Relaxed surfaces of Al5Mn3GaGe (Cmcm)

Miller indices refer to the conventional cell with roughly a = 3.9 Å, b = 37.8 Å, c = 3.9 Å. A slab's termination, or an adsorbate's site, needn't be the most stable one. Unless it was free, the lattice is the bulk crystal's, which may come from another functional.

A (010) slab (10 Al, 2 Ga, 2 Ge and 6 Mn atoms, net moment 4.6 μB), relaxed in RPBE:
20
Lattice="3.9115 0 0 0 3.9182 0 0 0 31.5773" pbc="T T F"
Ge 2.934 1.959 6.907
Ga 0.978 0 7.168
Mn 2.934 0 8.944
Mn 0.978 1.959 8.931
Al 0.978 0 10.719
Al 2.934 1.959 10.717
Mn 2.934 0 12.743
Al 0.978 1.959 12.724
Al 0.978 0 14.672
Al 2.934 1.959 14.733
Al 0.978 1.959 16.844
Al 2.934 0 16.906
Mn 0.978 0 18.834
Al 2.934 1.959 18.853
Al 2.934 0 20.858
Al 0.978 1.959 20.86
Mn 0.978 0 22.633
Mn 2.934 1.959 22.646
Ga 2.934 0 24.409
Ge 0.978 1.959 24.671

A (010) slab with Cl added as an adsorbate (20 Al, 1 Cl, 4 Ga, 4 Ge and 12 Mn atoms, net moment 8.5 μB), relaxed in RPBE with the first 32 atoms held:
41
Lattice="3.9115 3.9182 0 -3.9115 3.9182 0 0 0 31.5773" pbc="T T F"
Ge -0.978 1.959 5.657
Ge -0.978 5.877 5.657
Ga -2.934 3.918 5.918
Ga 0.978 3.918 5.918
Mn 0.978 1.959 7.681
Mn -0.978 3.918 7.694
Mn 2.934 3.918 7.694
Mn 0.978 5.877 7.681
Al -0.978 1.959 9.467
Al -2.934 3.918 9.469
Al 0.978 3.918 9.469
Al -0.978 5.877 9.467
Al 0.978 1.959 11.474
Mn -0.978 3.918 11.493
Mn 2.934 3.918 11.493
Al 0.978 5.877 11.474
Al -2.934 3.918 13.422
Al 0.978 3.918 13.422
Al -0.978 1.959 13.483
Al -0.978 5.877 13.483
Al 0.978 1.959 15.594
Al 0.978 5.877 15.594
Al -0.978 3.918 15.656
Al 2.934 3.918 15.656
Al -0.978 1.959 17.603
Mn -2.934 3.918 17.584
Mn 0.978 3.918 17.584
Al -0.978 5.877 17.603
Al 0.978 1.959 19.61
Al -0.978 3.918 19.608
Al 2.934 3.918 19.608
Al 0.978 5.877 19.61
Mn -0.978 1.988 21.385
Mn -2.914 3.918 21.378
Mn 0.958 3.918 21.378
Mn -0.978 5.849 21.385
Ga 2.934 3.918 23.142
Ge 0.978 1.959 23.192
Ga -0.978 3.918 23.243
Ge 0.978 5.877 23.192
Cl -0.978 3.918 25.467

A (010) slab (20 Al, 4 Ga, 4 Ge and 12 Mn atoms, net moment 9.3 μB), relaxed in RPBE with the first 32 atoms held:
40
Lattice="3.9115 3.9182 0 -3.9115 3.9182 0 0 0 31.5773" pbc="T T F"
Ge -0.978 1.959 5.657
Ge -0.978 5.877 5.657
Ga -2.934 3.918 5.918
Ga 0.978 3.918 5.918
Mn 0.978 1.959 7.681
Mn -0.978 3.918 7.694
Mn 2.934 3.918 7.694
Mn 0.978 5.877 7.681
Al -0.978 1.959 9.467
Al -2.934 3.918 9.469
Al 0.978 3.918 9.469
Al -0.978 5.877 9.467
Al 0.978 1.959 11.474
Mn -0.978 3.918 11.493
Mn 2.934 3.918 11.493
Al 0.978 5.877 11.474
Al -2.934 3.918 13.422
Al 0.978 3.918 13.422
Al -0.978 1.959 13.483
Al -0.978 5.877 13.483
Al 0.978 1.959 15.594
Al 0.978 5.877 15.594
Al -0.978 3.918 15.656
Al 2.934 3.918 15.656
Al -0.978 1.959 17.603
Mn -2.934 3.918 17.584
Mn 0.978 3.918 17.584
Al -0.978 5.877 17.603
Al 0.978 1.959 19.61
Al -0.978 3.918 19.608
Al 2.934 3.918 19.608
Al 0.978 5.877 19.61
Mn -0.978 1.963 21.4
Mn -2.93 3.918 21.387
Mn 0.974 3.918 21.387
Mn -0.978 5.873 21.4
Ga -0.978 3.918 23.19
Ga 2.934 3.918 23.165
Ge 0.978 1.959 23.416
Ge 0.978 5.877 23.416
